Relaxed structures from a DFT study of these cases:
- a Si dangling bond (backed by three O) with Al in place of the Si near the interface of SiO2 on Si(001)
- a Si dangling bond (backed by three O) near the interface of SiO2 on Si(001)

They can include metastable forms and reference structures, such as a clean host or a free molecule. Learned potentials proposed many of the starting structures, and made any amorphous part.

A periodic cell (AlH5O86Si165), relaxed in r2SCAN:
257
Lattice="12.1738 0 0 0 12.1738 0 -0.3008 0.1299 29.8115" pbc="T T T"
O 0.972 8.328 0.004
O 5.972 6.072 0.101
Si 9.366 11.254 0.105
O 3.809 1.393 0.21
Si 2.466 8.95 0.413
Si 2.261 0.925 0.545
O 10.425 10.094 0.474
Si 4.484 5.555 0.643
Si 11.732 7.68 0.634
Si 7.121 10.57 0.624
Si 5.29 1.923 0.695
Si 11.91 3.914 0.732
Si 7.462 6.617 0.668
Si 9.563 3.287 0.893
O 9.884 0.309 1.008
Si 2.326 10.985 1.685
Si 3.523 7.343 1.831
Si 6.117 0.083 1.92
Si 7.208 8.592 1.927
Si 10.912 9.437 1.92
Si 1.119 2.441 1.95
Si 8.416 4.969 2.034
Si 12.106 5.872 1.985
Si 4.826 3.738 2.07
Si 9.666 1.397 2.216
Si 4.178 11.565 3.146
Si 5.332 8.015 3.241
Si 0.517 10.423 3.164
Si 2.922 3.146 3.316
Si 1.768 6.645 3.263
Si 9.043 9.099 3.326
Si 7.807 0.694 3.43
Si 11.584 1.789 3.449
Si 6.646 4.288 3.41
Si 10.25 5.561 3.386
Si 1.127 8.556 4.542
Si 3.549 1.226 4.562
Si 5.996 6.185 4.641
Si 4.757 9.81 4.628
Si 10.878 3.685 4.693
Si 2.368 4.923 4.724
Si 8.445 10.968 4.667
Si -0.045 12.117 4.722
Si 7.208 2.487 4.787
Si 9.654 7.351 4.758
Si 1.783 0.617 6.017
Si 5.335 1.842 6.021
Si 0.523 4.313 6.046
Si 4.205 5.537 6.039
Si 11.524 7.979 6.018
Si 2.933 9.164 5.97
Si 6.598 10.377 6.011
Si 10.263 11.565 6.045
Si 9.067 3.08 6.079
Si 7.803 6.744 6.058
Si 9.671 1.237 7.397
Si 1.145 2.463 7.368
Si 4.779 3.685 7.381
Si 8.431 4.913 7.412
Si -0.072 6.144 7.389
Si 3.568 7.363 7.377
Si 7.207 8.568 7.408
Si 10.882 9.765 7.416
Si 2.361 10.974 7.379
Si 5.988 12.203 7.379
Si 7.824 0.648 8.734
Si 11.496 1.866 8.742
Si 2.959 3.088 8.739
Si 10.271 5.534 8.748
Si 1.754 6.736 8.746
Si 4.174 11.582 8.748
Si 6.601 4.283 8.758
Si 5.388 7.95 8.765
Si 9.045 9.155 8.769
Si 0.534 10.404 8.755
Si -0.071 0.063 10.115
Si 3.564 1.256 10.092
Si 7.234 2.469 10.113
Si 10.898 3.704 10.103
Si 2.374 4.911 10.11
Si 5.986 6.106 10.13
Si 9.64 7.319 10.134
Si 1.125 8.559 10.091
Si 4.786 9.775 10.118
Si 8.437 11.006 10.1
Si 5.392 1.857 11.447
Si 2.948 9.146 11.444
Si 1.748 0.671 11.482
Si 9.063 3.115 11.464
Si 0.568 4.289 11.469
Si 4.169 5.509 11.52
Si 7.814 6.697 11.502
Si 11.482 7.941 11.459
Si 6.612 10.407 11.462
Si 10.264 11.634 11.453
Si 5.998 0.061 12.827
Si 9.685 1.307 12.814
Si 4.805 3.652 12.849
Si -0.029 6.115 12.807
Si 7.189 8.562 12.792
Si 10.836 9.781 12.775
Si 2.332 10.97 12.77
Si 1.187 2.497 12.889
Si 8.445 4.884 12.908
Si 3.533 7.36 12.861
Si 8.991 9.214 14.125
Si 0.504 10.337 14.101
Si 4.142 11.56 14.129
Si 7.837 0.76 14.154
Si 11.498 1.913 14.208
Si 10.354 5.531 14.175
Si 5.375 7.996 14.175
Si 3.047 3.026 14.288
Si 6.58 4.251 14.27
Si 1.738 6.703 14.257
Si 9.725 7.415 15.436
Si 8.371 11.084 15.443
Si -0.092 12.173 15.429
Si 5.976 6.18 15.499
Si 3.594 1.112 15.618
Si 10.919 3.732 15.618
Si 2.505 4.9 15.617
Si 1.056 8.551 15.569
Si 4.778 9.802 15.562
Si 7.168 2.421 15.723
Si 7.948 6.607 16.653
Si 10.285 11.455 16.727
Si 1.788 0.115 16.819
Si 2.836 9.359 16.832
Si 6.443 10.959 16.789
Si 8.899 3.574 16.882
Si 0.662 4.338 16.92
Si 11.252 8.474 16.895
Si 5.558 1.102 16.96
Si 4.308 5.588 17.034
O 8.296 5.082 17.144
O 10.738 9.973 17.26
O 2.307 10.821 17.331
O 0.378 5.795 17.593
H 4.808 4.364 17.73
H 10.039 0.164 17.899
O 7.855 7.656 17.901
O 1.297 0.772 18.226
O 0.971 3.354 18.188
O 3.079 8.441 18.187
O 6.881 10.188 18.19
O 9.26 3.111 18.415
O 11.343 7.861 18.409
Si 4.153 7.316 18.68
Si 11.704 6.357 18.847
Si 7.038 8.698 18.817
Si 1.582 2.128 19.042
O 10.357 5.492 19.007
O 5.552 8.085 18.978
Si 4.592 1.431 19.119
O 3.193 2.3 19.185
Si 9.684 4.148 19.596
O 4.268 12.082 19.599
O 5.602 2.153 20.17
O 0.428 6.329 20.17
O 3.736 6.739 20.167
O 7.85 8.825 20.205
O 8.404 4.585 20.45
O 0.804 1.985 20.459
O 10.794 3.432 20.489
O 6.065 5.645 20.77
O 10.581 0.893 21.127
O 7.964 1.436 21.056
O 8.734 11.14 21.15
Al 3.839 11.444 21.104
Si 11.549 2.206 21.186
H 2.445 7.978 21.157
Si 4.729 6.308 21.398
Si 6.519 2.005 21.493
Si 7.266 4.876 21.53
Si 8.128 9.694 21.543
Si 9.105 0.45 21.646
O 4.197 9.895 21.635
Si 0.546 6.947 21.655
O 1.692 8.079 21.748
O 6.721 3.474 22.142
O 11.317 7.632 22.054
O 3.271 0.351 22.265
O 3.994 5.206 22.315
O 5.17 7.588 22.266
O 6.718 9.812 22.316
O 9.193 9.017 22.528
O 5.79 1.018 22.573
O 0.815 5.684 22.631
Si 5.256 9.168 22.594
O 11.782 2.648 22.725
O 7.766 5.809 22.758
Si 4.283 1.13 23.232
O 3.903 2.689 23.213
O 9.964 4.558 23.195
Si 10.392 8.218 23.227
O 9.023 0.575 23.26
Si 3.88 4.236 23.604
Si 11.007 3.513 23.854
Si 8.946 5.633 23.854
O 9.732 7.019 24.102
Si 1.085 5.323 24.175
O 11.289 9.13 24.227
O 4.989 9.394 24.187
O 2.464 4.52 24.316
O 11.292 0.232 24.459
Si 9.848 0.944 24.592
O 4.255 0.46 24.717
O -0.089 4.343 24.726
O 5.057 4.524 24.684
O 10.116 2.527 24.769
O 1.14 6.688 25.021
O 1.697 11.997 24.976
O 4.774 7.048 25.177
O 8.379 5.098 25.261
Si 5.429 8.496 25.466
O 7.057 8.475 25.613
Si 0.215 12.157 25.608
Si 11.177 9.371 25.835
Si 3.083 12.283 25.78
O 9.052 0.447 25.884
Si 4.944 5.61 25.881
O 9.583 9.417 26.09
O -0.251 10.748 26.298
Si 1.122 7.383 26.478
O 2.263 8.531 26.509
O 0.3 1.316 26.57
O 11.865 8.135 26.645
Si 8.069 9.257 26.618
O 2.898 1.405 26.744
Si 7.752 5.068 26.742
O 3.686 5.21 26.791
O 6.285 5.743 26.762
O 7.454 10.746 26.808
O 3.302 11.016 26.755
O 4.823 8.994 26.887
O 7.46 3.546 27.182
Si 8.273 12.091 27.176
Si 3.324 9.486 27.266
Si 1.54 1.928 27.466
O 1.727 3.549 27.629
O 1.39 6.207 27.58
O 7.264 1.029 27.756
Si 2.469 4.998 27.821
O 8.74 5.873 27.751
O 8.171 8.471 28.026
Si 7.281 2.51 28.401
O 9.324 11.728 28.351
Si 8.74 7.147 28.788
O 1.256 1.206 28.891
O 3.026 9.379 28.855
H -0.166 4.288 29.135
O 5.887 2.611 29.236
H 6.033 10.485 29.192
O 8.556 2.791 29.349
O 3.142 5.158 29.289
O 10.269 7.42 29.323

A periodic cell (AlH5O86Si165), relaxed in HSE06:
257
Lattice="12.1738 0 0 0 12.1738 0 -0.3008 0.1299 29.8115" pbc="T T T"
O 0.97 8.327 0.04
O 5.978 6.079 0.133
Si 9.373 11.263 0.133
O 3.817 1.378 0.253
Si 2.463 8.951 0.432
O 10.435 10.114 0.513
Si 2.267 0.921 0.576
Si 5.297 1.914 0.721
Si 4.488 5.558 0.655
Si 7.465 6.621 0.696
Si 11.728 7.683 0.661
Si 7.132 10.571 0.656
Si 11.909 3.913 0.772
Si 9.564 3.295 0.932
O 9.872 0.328 1.024
Si 2.329 10.981 1.712
Si 3.523 7.342 1.846
Si 10.915 9.44 1.948
Si 6.121 0.077 1.95
Si 1.121 2.437 1.978
Si 12.104 5.876 2.012
Si 7.211 8.593 1.954
Si 4.827 3.738 2.081
Si 8.417 4.976 2.066
Si 9.664 1.401 2.243
Si 0.522 10.419 3.189
Si 4.18 11.56 3.167
Si 2.927 3.146 3.332
Si 1.771 6.645 3.28
Si 5.33 8.014 3.257
Si 6.644 4.288 3.428
Si 10.252 5.563 3.411
Si 9.045 9.097 3.35
Si 7.808 0.691 3.456
Si 11.587 1.783 3.468
Si 3.551 1.224 4.573
Si 1.131 8.552 4.56
Si 4.757 9.806 4.646
Si 10.88 3.682 4.705
Si 2.37 4.921 4.737
Si 5.995 6.184 4.654
Si 8.446 10.964 4.686
Si -0.045 12.112 4.741
Si 7.207 2.487 4.803
Si 9.656 7.35 4.779
Si 1.785 0.615 6.027
Si 5.334 1.838 6.031
Si 4.206 5.535 6.05
Si 11.528 7.977 6.032
Si 2.934 9.161 5.984
Si 6.598 10.372 6.024
Si 9.068 3.079 6.088
Si 0.524 4.31 6.055
Si 7.802 6.741 6.069
Si 10.263 11.561 6.059
Si 9.671 1.235 7.403
Si 1.146 2.46 7.372
Si 4.779 3.682 7.386
Si 8.431 4.91 7.418
Si -0.071 6.14 7.395
Si 3.569 7.359 7.385
Si 7.206 8.564 7.417
Si 10.883 9.762 7.426
Si 2.362 10.972 7.386
Si 5.988 12.2 7.385
Si 7.824 0.644 8.735
Si 11.496 1.864 8.742
Si 2.958 3.084 8.741
Si 10.272 5.53 8.749
Si 1.754 6.731 8.748
Si 6.602 4.278 8.758
Si 5.389 7.945 8.77
Si 9.045 9.15 8.773
Si 0.534 10.402 8.758
Si 4.174 11.579 8.75
Si -0.072 0.061 10.112
Si 3.563 1.252 10.09
Si 7.233 2.465 10.111
Si 10.898 3.7 10.1
Si 2.373 4.905 10.108
Si 5.986 6.099 10.128
Si 9.639 7.313 10.132
Si 1.124 8.555 10.088
Si 4.785 9.772 10.116
Si 8.438 11.003 10.096
Si 5.391 1.854 11.44
Si 2.947 9.141 11.436
Si 10.263 11.632 11.446
Si 1.746 0.669 11.476
Si 9.063 3.11 11.457
Si 0.567 4.282 11.462
Si 4.169 5.503 11.513
Si 7.814 6.688 11.496
Si 11.481 7.936 11.451
Si 6.612 10.404 11.453
Si 6 0.057 12.816
Si 9.684 1.303 12.805
Si 4.802 3.646 12.84
Si -0.031 6.109 12.794
Si 3.531 7.353 12.847
Si 7.188 8.557 12.775
Si 10.836 9.776 12.761
Si 2.329 10.965 12.755
Si 1.185 2.493 12.881
Si 8.443 4.875 12.899
Si 7.835 0.757 14.142
Si 8.989 9.211 14.103
Si 0.504 10.329 14.084
Si 4.14 11.557 14.107
Si 11.496 1.906 14.196
Si 10.353 5.522 14.159
Si 1.737 6.696 14.238
Si 5.374 7.99 14.153
Si 3.045 3.022 14.277
Si 6.577 4.242 14.258
Si 9.721 7.411 15.407
Si 8.373 11.078 15.422
Si -0.093 12.162 15.41
Si 5.974 6.175 15.476
Si 1.058 8.543 15.547
Si 4.776 9.798 15.531
Si 3.591 1.102 15.597
Si 10.917 3.725 15.604
Si 2.5 4.899 15.601
Si 7.159 2.413 15.711
Si 7.946 6.606 16.626
Si 10.287 11.438 16.706
Si 1.789 0.099 16.795
Si 2.841 9.349 16.806
Si 6.439 10.951 16.755
Si 5.548 1.084 16.942
Si 8.891 3.574 16.861
Si 0.663 4.325 16.907
Si 11.252 8.46 16.864
Si 4.309 5.58 17.008
O 8.295 5.082 17.106
O 10.742 9.957 17.227
O 2.314 10.809 17.301
O 0.374 5.768 17.597
H 4.804 4.353 17.696
H 10.044 0.139 17.883
O 7.856 7.657 17.871
O 1.302 0.753 18.203
O 0.989 3.325 18.154
O 3.096 8.428 18.152
O 6.871 10.177 18.152
O 9.235 3.115 18.396
O 11.333 7.841 18.373
Si 4.164 7.305 18.655
Si 11.689 6.346 18.833
Si 7.04 8.695 18.788
Si 1.584 2.105 19.021
O 10.345 5.482 18.999
O 5.562 8.07 18.952
Si 4.588 1.398 19.113
O 3.193 2.271 19.175
Si 9.673 4.138 19.581
O 4.258 12.061 19.614
O 3.75 6.73 20.142
O 5.612 2.113 20.152
O 0.398 6.335 20.164
O 7.851 8.839 20.173
O 0.792 1.966 20.429
O 10.784 3.404 20.454
O 8.409 4.574 20.455
O 6.082 5.655 20.772
O 10.574 0.88 21.129
O 7.958 1.413 21.083
H 2.433 7.983 21.114
Al 3.831 11.443 21.125
Si 11.542 2.19 21.163
O 8.734 11.129 21.165
Si 4.732 6.303 21.381
Si 6.508 1.986 21.489
Si 7.266 4.862 21.529
Si 8.121 9.68 21.527
Si 0.537 6.972 21.636
Si 9.106 0.435 21.664
O 1.673 8.113 21.685
O 4.188 9.903 21.669
O 6.703 3.461 22.117
O 11.316 7.65 22.056
O 3.258 0.352 22.279
O 4.003 5.187 22.283
O 5.141 7.582 22.264
O 6.711 9.785 22.296
O 9.177 8.994 22.511
O 5.77 1.016 22.574
O 0.835 5.724 22.618
Si 5.251 9.156 22.602
O 11.779 2.648 22.695
O 7.76 5.77 22.775
Si 4.27 1.132 23.243
O 3.894 2.689 23.226
O 9.966 4.549 23.198
Si 10.377 8.214 23.224
O 9.043 0.56 23.277
Si 3.884 4.241 23.587
Si 11.02 3.508 23.836
Si 8.947 5.615 23.862
O 9.722 7.008 24.087
Si 1.095 5.339 24.154
O 11.257 9.128 24.234
O 5.012 9.376 24.197
O 2.475 4.546 24.294
O 11.305 0.232 24.484
Si 9.864 0.942 24.606
O 4.245 0.465 24.728
O -0.069 4.343 24.689
O 5.06 4.54 24.663
O 10.141 2.523 24.762
O 1.145 6.69 25.02
O 1.699 11.993 25
O 4.776 7.049 25.211
O 8.404 5.09 25.281
Si 5.433 8.496 25.491
Si 0.221 12.146 25.634
O 7.056 8.483 25.654
Si 11.173 9.358 25.844
Si 3.084 12.282 25.798
O 9.069 0.458 25.904
Si 4.949 5.598 25.881
O 9.587 9.399 26.124
O -0.252 10.732 26.303
Si 1.131 7.375 26.478
O 2.265 8.526 26.525
O 0.31 1.294 26.607
O 11.874 8.124 26.64
Si 8.074 9.261 26.652
O 2.901 1.397 26.768
Si 7.763 5.066 26.757
O 3.7 5.17 26.79
O 6.292 5.722 26.754
O 7.476 10.756 26.83
O 3.299 11.014 26.769
O 4.815 9.003 26.901
O 7.476 3.55 27.215
Si 8.295 12.1 27.197
Si 3.318 9.487 27.283
Si 1.548 1.918 27.494
O 1.411 6.194 27.569
O 1.735 3.539 27.654
O 7.292 1.039 27.778
Si 2.485 4.987 27.825
O 8.732 5.887 27.767
O 8.171 8.479 28.06
Si 7.294 2.515 28.431
O 9.334 11.731 28.378
Si 8.739 7.152 28.812
O 1.271 1.206 28.922
O 3.013 9.383 28.87
H -0.171 4.28 29.173
H 6.042 10.487 29.227
O 5.898 2.591 29.263
O 3.159 5.171 29.288
O 8.556 2.813 29.386
O 10.263 7.422 29.355
